Relaxed structures from a DFT study of these cases:
- N on O's site with added F near the interface of amorphous Al2O3 on amorphous InGaZnO4
- N on O's site near the interface of amorphous Al2O3 on amorphous InGaZnO4

They can include metastable forms and reference structures, such as a clean host or a free molecule. Learned potentials proposed many of the starting structures, and made any amorphous part.

A periodic cell (Al52Ga20In20NO157Zn20, net moment 1 μB), relaxed in r2SCAN:
270
Lattice="11 0 0 0 11 0 0 0 25.6374" pbc="T T T"
O 7.583 9.483 0.221
O 0.287 9.918 0.243
Ga 8.305 3.758 0.318
In 2.578 3.948 0.494
Zn 6.95 0.253 0.68
Zn 3.56 0.539 0.681
O 5.716 7.189 0.664
Ga 5.698 5.301 1.081
O 8.972 5.334 1.102
In 3.584 7.514 1.08
O 1.396 7.719 1.133
In 9.419 9.089 1.055
O 5.853 3.227 1.177
In 10.954 6.144 1.173
O 3.843 5.387 1.312
O 3.086 2.202 1.641
O 9.089 2.666 1.61
Zn 10.993 2.892 1.643
O 3.351 9.808 1.59
O 0.411 0.969 1.744
Zn 1.474 9.641 1.846
O 0.935 4.471 2.181
O 5.825 0.283 2.345
O 9.647 7.544 2.539
O 8.802 10.598 2.466
Ga 5.806 2.114 2.577
O 6.395 5.55 2.87
Zn 8.45 5.813 2.964
Ga 10.375 0.301 3.094
O 4.299 7.694 3.091
Ga 2.844 2.022 3.437
Zn 8.858 2.875 3.513
O 0.406 9.725 3.499
In 4.279 9.875 3.487
O 1.054 6.714 3.705
O 7.169 2.08 3.823
O 4.597 2.676 3.892
Zn 4.99 4.688 3.981
Ga 1.338 4.87 3.974
Ga 10.737 7.979 3.977
O 2.905 0.352 4.146
In 7.384 10.916 4.134
O 9.354 4.549 4.264
Zn 2.876 7.114 4.274
In 6.034 7.316 4.297
O 1.63 3.002 4.363
O 10.107 1.464 4.493
O 6.034 9.381 4.455
O 3.205 5.183 4.565
O 7.929 6.889 5.007
Zn 1.606 10.188 5.041
O 2.959 8.83 5.128
Ga 5.704 2.416 5.512
O 6.17 4.221 5.535
O 8.767 10.062 5.489
Zn 0.115 2.955 5.661
O 10.649 8.118 5.776
O 6.574 0.883 5.939
O 0.845 4.908 5.897
In 8.275 4.981 5.972
O 5.05 6.819 6.124
In 2.784 4.044 6.386
In 9.765 0.548 6.499
O 4.13 2.326 6.591
In 8.664 8.235 6.601
Zn 0.281 6.53 6.744
O 0.822 10.745 6.73
In 3.869 8.287 6.939
O 9.704 2.638 7.026
Zn 2.724 0.93 7.103
O 1.479 2.524 7.176
O 4.13 10.393 7.305
Zn 5.639 5.388 7.375
O 9.398 6.294 7.395
O 1.732 7.679 7.614
In 6.341 10.815 7.668
O 7.416 4.432 7.802
O 7.026 8.803 7.795
Ga 0.801 9.292 7.9
O 3.985 4.508 8.033
O 8.419 0.415 8.148
In 8.068 2.555 8.522
Ga 4.391 2.713 8.564
O 10.099 9.044 8.616
O 6.057 1.881 8.65
In 0.222 3.049 8.793
Zn 8.525 5.514 9.035
O 4.18 8.321 9.046
O 3.311 1.165 9.111
Ga 3.859 10.216 9.214
O 5.915 6.108 9.263
O 1.939 9.761 9.351
O 10.936 1.106 9.511
Zn 2.242 7.596 9.581
O 9.421 3.806 9.658
In 6.292 8.142 9.657
O 5.684 10.382 9.797
O 1.656 3.912 10.002
In 9.346 10.928 9.998
Zn 1.633 0.522 10.11
Ga 9.968 7.906 10.135
O 8.304 7.066 10.229
Ga 4.676 5.287 10.332
O 4.504 3.424 10.388
O 0.468 6.926 10.37
Zn 6.1 1.246 10.549
O 8.053 1.504 10.585
O 3.191 6.412 10.764
Ga 2.842 3.028 11.187
O 9.762 9.373 11.302
In 1.151 5.337 11.597
O 2.171 1.408 11.69
In 9.179 2.83 11.739
O 3.395 9.353 11.829
O 5.904 8.472 11.947
O 5.426 5.915 12.009
Zn 7.517 6.278 11.972
Ga 4.225 7.504 11.972
O 5.233 1.206 12.231
O 10.937 3.677 12.274
O 8.092 4.524 12.397
Zn 5.01 10.319 12.4
O 2.77 4.254 12.531
O 10.126 1.047 12.75
Ga 0.944 1.259 13.038
Ga 9.809 8.956 13.11
O 8.324 7.758 13.195
Ga 2.298 9.113 13.322
O 0.555 8.284 13.42
Zn 4.256 4.914 13.455
O 3.272 7.337 13.514
Ga 5.929 2.088 13.65
O 7.802 2.188 13.749
O 0.557 5.629 13.651
Ga 6.714 8.435 13.752
O 1.556 10.755 13.905
N 5.85 3.951 14.008
Al 0.091 3.993 14.064
Al 7.83 4.073 14.083
O 6.271 10.184 14.05
O 1.008 2.504 14.342
O 9.503 9.944 14.61
Al 0.647 6.998 14.663
In 9.325 1.078 14.782
O 9.476 3.765 14.853
O 7.574 5.617 15.029
O 3.137 9.24 15.099
O 5.764 7.586 15.189
O 5.333 1.461 15.345
Al 3.651 7.515 15.339
O 4.117 5.726 15.399
Al 1.976 10.454 15.643
Al 6.205 10.938 15.646
Al 5.869 5.659 15.696
O 10.231 7.271 15.654
O 3.087 3.417 15.835
O 1.975 6.795 15.758
Al 1.432 2.527 16.088
O 0.689 4.272 16.09
Al 2.469 5.068 16.105
Al 8.674 6.525 16.098
Al 9.846 9.006 16.097
O 7.839 0.333 16.214
O 2.289 1.011 16.311
Al 4.601 2.745 16.401
O 8.194 8.273 16.377
O 0.497 9.695 16.372
O 10.565 1.871 16.493
Al 9.85 3.575 16.68
O 5.795 4.072 16.667
O 5.548 9.753 16.77
Al 6.506 8.199 16.911
O 8.098 2.824 17.248
O 8.968 5.148 17.205
O 6.678 6.36 17.331
O 3.982 7.683 17.3
Al 7.292 4.352 17.589
O 2.757 10.178 17.709
Al 7.909 1.164 17.773
O 4.324 1.95 17.933
O 2.536 5.224 17.875
Al 4.221 9.328 17.85
O 1.566 2.589 18.069
Al 1.013 9.597 18.08
Al 2.658 1.065 18.153
Al 2.753 6.892 18.34
O 10.344 3.518 18.509
O 10.195 9.105 18.534
O 6.498 0.531 18.644
Al 10.902 1.792 18.633
O 1.388 7.962 18.569
Al 1.168 4.313 18.651
O 6.721 8.483 18.7
O 0.885 0.213 18.836
O 9.332 0.82 18.757
O 0.132 5.758 18.899
Al 7.205 6.777 19.133
Al 9.468 5.054 19.204
O 7.464 4.749 19.314
O 8.947 6.845 19.315
Al 10.704 7.449 19.268
Al 5.141 1.519 19.476
O 4.562 9.358 19.64
Al 9.491 10.305 19.649
Al 6.392 9.964 19.786
O 3.359 0.904 19.893
O 3.469 6.751 19.954
O 5.958 6.391 20.349
O 0.456 1.923 20.45
O 1.885 4.25 20.355
O 6.007 2.807 20.459
O 8.004 10.156 20.502
Al 0.979 0.209 20.723
Al 4.855 7.769 20.745
Al 6.166 4.629 20.785
O 5.588 0.357 20.882
O 9.771 4.722 20.939
O 2.078 9.772 20.856
O 0.111 7.494 21.001
Al 3.77 10.485 20.95
Al 2.959 5.483 21.064
O 10.451 10.375 21.084
Al 1.303 3.005 21.483
O 6.209 8.779 21.465
O 4.387 4.577 21.637
Al 6.611 1.664 21.825
Al 0.059 5.795 21.806
Al 1.672 8.183 21.774
O 3.622 8.248 22.013
Al 7.6 9.617 22.136
O 1.828 6.289 22.157
O 8.278 2.345 22.256
O 7.199 4.859 22.303
Al 8.885 4.2 22.392
O 1.005 0.478 22.54
O 2.698 2.464 22.507
O 0.431 3.979 22.639
O 3.878 10.942 22.762
Al 4.152 3.375 22.919
Al 10.615 10.247 22.875
O 6.998 0.104 23.011
O 9.069 9.082 22.995
O 5.621 2.404 23.131
O 9.794 5.947 23.09
Al 2.477 0.86 23.312
O 0.775 8.865 23.279
O 5.035 6.439 23.612
Al 4.154 7.91 23.639
Al 6.589 5.76 23.712
Al 5.36 10.831 23.746
Al 9.287 7.467 23.767
Al 8.715 1.729 23.879
O 10.007 0.536 24.194
O 9.319 3.549 24.214
O 7.589 7.166 24.198
Al 0.105 3.943 24.336
O 5.368 9.125 24.256
O 4.067 3.481 24.687
O 2.837 8.049 24.769
O 2.156 0.538 24.972
Al 5.721 2.649 25.025
Al 1.053 8.398 25.016
O 6.702 4.608 25.101
O 5.205 0.814 25.232
O 7.51 1.955 25.186
O 1 5.158 25.218
O 10.274 7.668 25.233
Al 6.567 8.223 25.206
O 0.594 2.583 25.348
Al 0.451 0.749 25.509

A periodic cell (Al52Ga20In20NO157Zn20, charge +1), relaxed in r2SCAN:
270
Lattice="11 0 0 0 11 0 0 0 25.6374" pbc="T T T"
O 7.567 9.469 0.23
Ga 8.277 3.74 0.331
O 0.263 9.902 0.255
In 2.56 3.926 0.505
Zn 6.92 0.237 0.656
Zn 3.538 0.509 0.667
O 5.689 7.176 0.655
Ga 5.681 5.29 1.089
O 8.961 5.308 1.118
In 3.563 7.493 1.077
O 1.377 7.7 1.135
In 9.4 9.063 1.067
O 5.85 3.206 1.185
In 10.942 6.122 1.171
O 3.826 5.369 1.318
O 3.084 2.17 1.636
O 9.064 2.636 1.616
Zn 10.966 2.871 1.646
O 3.341 9.78 1.587
O 0.405 0.952 1.755
Zn 1.463 9.618 1.847
O 0.928 4.44 2.18
O 5.82 0.241 2.342
O 9.646 7.516 2.547
O 8.811 10.557 2.499
Ga 5.8 2.073 2.569
O 6.391 5.529 2.877
Zn 8.454 5.782 2.981
Ga 10.385 0.27 3.107
O 4.31 7.672 3.092
Ga 2.849 1.976 3.431
Zn 8.837 2.836 3.518
O 0.416 9.696 3.516
In 4.296 9.848 3.471
O 1.053 6.679 3.703
O 7.158 2.023 3.826
O 4.6 2.635 3.892
Zn 5.008 4.641 3.993
Ga 1.354 4.837 3.967
Ga 10.741 7.948 3.98
In 7.395 10.865 4.145
O 2.916 0.31 4.155
Zn 2.87 7.088 4.244
O 9.354 4.495 4.282
In 6.035 7.275 4.311
O 1.656 2.972 4.366
O 10.114 1.425 4.516
O 6.03 9.344 4.485
O 3.224 5.165 4.564
O 7.945 6.851 4.997
Zn 1.622 10.139 5.049
O 2.973 8.779 5.143
Ga 5.73 2.355 5.498
O 6.194 4.158 5.535
O 8.775 10.009 5.517
Zn 0.104 2.929 5.639
O 10.675 8.078 5.786
O 0.857 4.86 5.891
O 6.625 0.843 5.963
In 8.254 4.945 5.973
O 5.146 6.766 6.199
In 2.804 3.975 6.348
In 9.799 0.489 6.507
O 4.15 2.248 6.577
In 8.683 8.175 6.6
Zn 0.293 6.48 6.728
O 0.872 10.685 6.765
In 3.914 8.233 6.918
O 9.716 2.583 7.048
Zn 2.738 0.877 7.089
O 1.486 2.47 7.154
O 4.184 10.329 7.312
O 9.408 6.246 7.396
Zn 5.649 5.33 7.478
O 1.778 7.597 7.636
In 6.378 10.75 7.672
O 7.415 4.41 7.825
O 7.069 8.74 7.845
Ga 0.888 9.231 7.943
O 3.993 4.444 7.997
O 8.444 0.364 8.159
In 8.064 2.512 8.515
Ga 4.408 2.663 8.537
O 6.067 1.81 8.661
In 0.221 3.003 8.749
O 10.191 9.024 8.664
O 4.216 8.228 9.041
O 3.325 1.123 9.102
Zn 8.54 5.495 9.056
Ga 3.891 10.158 9.197
O 2.014 9.719 9.391
O 6.05 5.962 9.524
Zn 2.401 7.344 9.527
O 10.941 1.111 9.589
O 9.429 3.77 9.658
In 6.311 8.051 9.676
O 5.684 10.293 9.855
O 1.63 3.893 9.983
In 9.365 10.887 9.993
Zn 1.649 0.484 10.093
O 8.451 7.077 10.24
Ga 10.111 7.913 10.184
O 4.493 3.332 10.386
O 0.617 6.909 10.419
Zn 6.103 1.15 10.558
O 8.047 1.46 10.597
Ga 4.877 5.112 10.637
O 3.456 6.347 10.86
Ga 2.816 2.976 11.142
O 9.881 9.395 11.342
In 1.043 5.233 11.6
O 2.154 1.367 11.704
In 9.188 2.817 11.693
O 5.951 7.999 11.942
Zn 7.786 6.384 12.008
Ga 4.142 7.613 12.013
O 3.407 9.379 11.977
O 5.155 1.351 12.204
O 10.989 3.535 12.313
O 8.395 4.647 12.396
O 5.728 5.28 12.393
O 2.712 4.223 12.478
Zn 4.718 10.59 12.654
O 10.046 1.048 12.807
Ga 0.881 1.301 13.028
O 8.34 7.902 13.223
Ga 9.81 9.095 13.174
Ga 2.184 9.123 13.379
Ga 5.815 2.4 13.529
O 0.515 8.277 13.468
N 5.76 4.365 13.639
O 3.299 7.197 13.554
O 7.665 2.362 13.718
Zn 3.805 4.992 13.736
O 0.459 5.614 13.651
Ga 6.656 8.431 13.71
O 1.527 10.793 13.913
Al 7.904 4.18 14.008
O 6.138 10.181 13.966
Al 0.076 3.963 14.103
O 1.006 2.491 14.379
Al 0.555 6.971 14.698
O 9.514 10.03 14.704
In 9.242 1.178 14.799
O 9.462 3.687 14.873
O 7.619 5.669 14.976
O 3.103 9.235 15.061
O 5.251 1.579 15.182
O 5.734 7.588 15.151
Al 3.611 7.526 15.391
Al 6.107 0.024 15.545
O 4.084 5.757 15.547
Al 5.874 5.663 15.553
O 1.922 6.796 15.749
O 10.187 7.294 15.728
Al 1.975 10.488 15.661
O 3.059 3.48 15.809
O 7.716 0.44 16.141
Al 1.408 2.538 16.116
O 0.656 4.289 16.094
Al 2.395 5.097 16.195
Al 8.605 6.576 16.167
Al 9.841 9.042 16.186
O 2.323 1.051 16.305
Al 4.575 2.783 16.364
O 8.152 8.345 16.372
O 0.526 9.7 16.372
O 10.562 1.881 16.539
O 5.848 4.06 16.491
Al 9.823 3.577 16.715
O 5.496 9.805 16.689
Al 6.464 8.241 16.864
O 8.945 5.144 17.191
O 8.084 2.829 17.283
O 6.704 6.377 17.258
O 3.942 7.725 17.31
Al 7.263 4.365 17.545
O 2.761 10.205 17.685
Al 7.856 1.165 17.759
O 4.345 1.996 17.903
O 2.491 5.25 17.937
Al 4.233 9.367 17.859
O 1.562 2.614 18.068
Al 1.026 9.614 18.076
Al 2.663 1.099 18.15
Al 2.739 6.923 18.384
O 10.326 3.527 18.528
O 10.158 9.115 18.455
O 6.461 0.514 18.632
Al 10.871 1.788 18.61
O 1.367 7.982 18.584
O 9.296 0.798 18.715
Al 1.122 4.32 18.703
O 6.63 8.494 18.657
O 0.872 0.223 18.823
O 0.086 5.773 18.889
Al 7.154 6.79 19.1
Al 9.419 5.073 19.194
O 7.41 4.777 19.273
O 8.901 6.875 19.269
Al 10.671 7.461 19.251
Al 5.139 1.538 19.468
Al 9.461 10.294 19.62
O 4.526 9.377 19.65
Al 6.356 9.966 19.796
O 3.369 0.931 19.862
O 3.442 6.76 19.986
O 5.927 6.406 20.338
O 0.426 1.926 20.431
O 1.837 4.259 20.388
O 6.003 2.82 20.452
O 7.982 10.126 20.478
Al 0.939 0.214 20.715
Al 6.141 4.642 20.785
Al 4.824 7.777 20.768
O 2.059 9.797 20.847
O 5.576 0.373 20.879
O 9.723 4.753 20.925
Al 3.748 10.515 20.944
O 0.08 7.511 20.983
Al 2.925 5.485 21.092
O 10.422 10.362 21.058
Al 1.252 2.996 21.5
O 6.18 8.79 21.458
O 4.358 4.572 21.636
Al 6.598 1.675 21.827
Al 0.017 5.814 21.797
Al 1.645 8.197 21.775
O 3.585 8.258 22.024
Al 7.58 9.616 22.129
O 1.781 6.297 22.165
O 8.266 2.349 22.259
O 7.176 4.861 22.299
Al 8.873 4.21 22.399
O 0.965 0.492 22.525
O 2.658 2.47 22.516
O 0.351 3.961 22.637
O 3.852 10.957 22.751
Al 4.125 3.369 22.922
Al 10.583 10.247 22.866
O 6.978 0.102 23
O 9.045 9.079 22.987
O 5.598 2.403 23.128
O 9.759 5.952 23.084
Al 2.44 0.857 23.309
O 0.751 8.876 23.276
O 5.011 6.442 23.588
Al 4.127 7.91 23.644
Al 6.562 5.755 23.715
Al 5.337 10.832 23.733
Al 9.256 7.467 23.771
Al 8.699 1.73 23.883
O 9.984 0.525 24.194
O 9.289 3.548 24.233
O 7.561 7.164 24.2
Al 0.078 3.923 24.347
O 5.345 9.127 24.253
O 4.046 3.471 24.691
O 2.809 8.041 24.771
O 2.127 0.513 24.965
Al 5.701 2.644 25.026
Al 1.028 8.39 25.015
O 6.674 4.601 25.104
O 5.182 0.806 25.224
O 7.486 1.942 25.183
O 0.985 5.135 25.218
O 10.254 7.656 25.231
Al 6.541 8.22 25.208
O 0.569 2.561 25.352
Al 0.426 0.729 25.515

A periodic cell (Al52Ga20In20NO157Zn20, charge +1), relaxed in r2SCAN:
270
Lattice="11 0 0 0 11 0 0 0 25.6374" pbc="T T T"
O 7.577 9.482 0.218
O 0.282 9.914 0.245
Ga 8.304 3.76 0.315
In 2.578 3.942 0.493
Zn 6.96 0.255 0.696
Zn 3.558 0.529 0.677
O 5.708 7.187 0.672
Ga 5.692 5.296 1.085
O 8.963 5.336 1.112
In 3.575 7.505 1.088
O 1.388 7.714 1.144
In 9.409 9.086 1.051
O 5.848 3.225 1.182
In 10.944 6.144 1.174
O 3.838 5.378 1.324
O 3.09 2.194 1.645
O 9.087 2.664 1.606
Zn 10.99 2.894 1.639
O 3.335 9.81 1.607
O 0.411 0.971 1.743
Zn 1.457 9.633 1.853
O 0.926 4.475 2.188
O 5.816 0.286 2.36
O 8.772 10.615 2.443
O 9.626 7.554 2.549
Ga 5.774 2.119 2.583
O 6.375 5.543 2.882
Zn 8.434 5.824 2.969
Ga 10.347 0.309 3.071
O 4.264 7.684 3.106
Ga 2.82 2.017 3.435
Zn 8.822 2.883 3.494
O 0.376 9.735 3.502
In 4.247 9.867 3.505
O 1.009 6.717 3.746
O 7.135 2.097 3.841
O 4.569 2.682 3.908
Zn 4.954 4.693 3.977
Ga 1.308 4.87 3.98
Ga 10.7 7.998 3.996
In 7.338 10.913 4.112
O 2.898 0.364 4.181
O 9.339 4.542 4.264
Zn 2.836 7.12 4.286
In 6.003 7.309 4.303
O 1.614 2.999 4.369
O 10.077 1.47 4.474
O 6 9.373 4.467
O 3.174 5.184 4.587
O 7.902 6.879 5.002
Zn 1.579 10.199 5.033
O 2.925 8.832 5.148
Ga 5.683 2.417 5.513
O 8.718 10.039 5.455
Zn 0.086 2.942 5.644
O 6.128 4.23 5.561
O 10.621 8.151 5.808
O 6.523 0.871 5.938
O 0.816 4.887 5.909
In 8.26 4.971 5.968
O 5.015 6.802 6.135
In 9.702 0.544 6.437
In 2.749 4.034 6.385
O 4.112 2.355 6.634
In 8.609 8.221 6.604
Zn 0.247 6.519 6.725
O 0.768 10.767 6.714
O 9.684 2.626 7.022
In 3.834 8.264 6.96
Zn 2.698 0.899 7.095
O 1.464 2.504 7.18
O 4.095 10.367 7.324
Zn 5.641 5.372 7.354
O 9.381 6.268 7.359
O 1.683 7.671 7.596
In 6.294 10.773 7.652
O 7.401 4.43 7.812
O 6.954 8.769 7.774
Ga 0.719 9.269 7.816
O 8.376 0.416 8.099
O 3.919 4.529 8.096
In 8.027 2.539 8.514
Ga 4.341 2.641 8.589
O 10.046 9.079 8.617
O 6.021 1.851 8.674
In 0.179 3.048 8.754
Zn 8.541 5.514 9.037
O 3.252 1.107 9.112
O 4.124 8.279 9.081
Ga 3.824 10.175 9.24
O 5.795 6.043 9.283
O 1.861 9.751 9.306
Zn 2.07 7.697 9.585
O 10.844 1.208 9.707
O 9.384 3.78 9.655
In 6.304 8.058 9.684
O 5.66 10.323 9.805
In 9.313 10.856 9.906
O 1.572 3.936 10.009
Ga 4.276 5.262 9.973
Zn 1.559 0.491 10.097
O 8.232 7.11 10.069
Ga 9.851 7.928 10.176
O 0.347 6.937 10.344
O 4.368 3.402 10.368
Zn 6.092 1.153 10.537
O 8.03 1.431 10.578
O 2.97 6.437 10.703
Ga 2.733 3.01 11.189
O 9.73 9.405 11.332
In 1.058 5.393 11.585
O 2.118 1.377 11.681
In 9.303 2.65 11.652
O 4.978 5.742 11.849
O 3.374 9.354 11.784
Ga 4.113 7.494 11.896
Zn 6.63 5.128 12.045
O 5.852 8.318 11.955
O 5.239 1.151 12.219
O 10.868 3.737 12.309
O 8.211 4.387 12.381
Zn 5.036 10.245 12.401
O 2.609 4.205 12.561
O 10.148 1.024 12.827
Ga 0.971 1.214 13.09
Ga 9.824 9.021 13.175
Ga 2.322 9.129 13.327
O 8.449 7.814 13.371
O 0.588 8.326 13.415
Zn 4.076 4.805 13.536
O 3.25 7.34 13.49
Ga 5.962 2.058 13.601
N 5.911 3.995 13.706
O 0.547 5.664 13.654
Ga 6.778 8.367 13.688
O 7.805 2.16 13.872
O 1.638 10.763 13.949
O 6.289 10.132 14.01
Al 0.141 4.02 14.105
Al 7.917 3.997 14.133
O 1.033 2.51 14.339
Al 0.696 7.04 14.652
O 9.618 9.982 14.73
In 9.361 1.059 14.86
O 9.531 3.765 14.882
O 7.581 5.562 15.013
O 3.227 9.246 15.081
O 5.8 7.571 15.181
O 5.333 1.463 15.286
O 4.157 5.707 15.347
Al 3.699 7.52 15.312
Al 6.217 10.919 15.593
Al 5.899 5.725 15.731
O 2.03 6.798 15.741
O 10.323 7.273 15.703
Al 2.075 10.446 15.683
O 3.127 3.436 15.796
Al 8.751 6.519 16
Al 1.463 2.53 16.088
O 0.733 4.282 16.068
Al 2.482 5.078 16.115
O 7.819 0.338 16.222
Al 9.923 8.993 16.204
O 2.349 1.032 16.314
Al 4.627 2.732 16.376
O 8.249 8.225 16.397
O 0.609 9.665 16.385
O 10.611 1.884 16.521
O 5.853 4.053 16.547
Al 9.87 3.581 16.705
O 5.588 9.746 16.749
Al 6.564 8.205 16.902
O 8.985 5.168 17.177
O 8.125 2.829 17.252
O 6.644 6.341 17.345
O 4.005 7.674 17.29
Al 7.316 4.369 17.558
O 2.824 10.189 17.695
Al 7.909 1.165 17.777
Al 4.279 9.315 17.847
O 4.369 1.983 17.927
O 2.56 5.227 17.877
O 1.601 2.604 18.063
Al 1.088 9.601 18.086
Al 2.702 1.085 18.154
Al 2.785 6.896 18.347
O 10.37 3.528 18.51
O 10.208 9.106 18.459
Al 10.926 1.789 18.617
O 1.42 7.965 18.59
O 6.51 0.528 18.654
O 9.354 0.811 18.735
Al 1.194 4.315 18.667
O 6.74 8.483 18.693
O 0.926 0.216 18.823
O 0.15 5.761 18.896
Al 7.219 6.774 19.13
Al 9.478 5.06 19.206
Al 10.722 7.451 19.249
O 7.482 4.753 19.292
O 8.965 6.851 19.319
Al 5.17 1.527 19.479
O 4.585 9.354 19.642
Al 9.505 10.293 19.622
Al 6.41 9.961 19.793
O 3.397 0.916 19.88
O 3.495 6.744 19.96
O 0.472 1.922 20.435
O 1.897 4.252 20.364
O 5.98 6.392 20.356
O 6.031 2.812 20.463
O 8.029 10.15 20.496
Al 0.994 0.208 20.713
Al 6.181 4.63 20.79
Al 4.874 7.768 20.758
O 2.107 9.782 20.847
O 5.607 0.359 20.889
O 9.779 4.724 20.937
Al 3.798 10.498 20.947
O 0.129 7.496 20.987
Al 2.975 5.482 21.071
O 10.479 10.345 21.052
Al 1.307 3.001 21.486
O 6.226 8.783 21.465
O 4.399 4.573 21.642
Al 6.624 1.665 21.833
Al 0.064 5.794 21.809
Al 1.694 8.195 21.774
O 3.631 8.241 22.018
O 1.83 6.295 22.149
Al 7.616 9.621 22.136
O 8.291 2.344 22.259
O 7.209 4.857 22.306
Al 8.894 4.197 22.395
O 1.007 0.479 22.526
O 2.703 2.459 22.506
O 0.434 3.98 22.639
O 3.889 10.943 22.76
Al 4.159 3.368 22.922
Al 10.624 10.243 22.861
O 7.013 0.103 23.016
O 9.084 9.081 22.988
O 5.627 2.399 23.135
O 9.798 5.953 23.085
Al 2.48 0.853 23.308
O 0.787 8.867 23.274
O 5.038 6.438 23.614
Al 4.154 7.907 23.648
Al 6.593 5.757 23.715
Al 9.285 7.467 23.769
Al 5.369 10.83 23.75
Al 8.718 1.724 23.883
O 10.016 0.534 24.187
O 9.324 3.551 24.218
O 7.589 7.167 24.202
Al 0.11 3.939 24.339
O 5.366 9.124 24.258
O 4.069 3.475 24.689
O 2.834 8.041 24.777
O 2.156 0.528 24.967
Al 5.723 2.643 25.03
Al 1.051 8.396 25.017
O 6.701 4.607 25.106
O 5.209 0.81 25.24
O 7.513 1.955 25.189
O 0.999 5.156 25.223
O 10.275 7.666 25.233
Al 6.561 8.219 25.21
O 0.603 2.58 25.349
Al 0.452 0.744 25.505
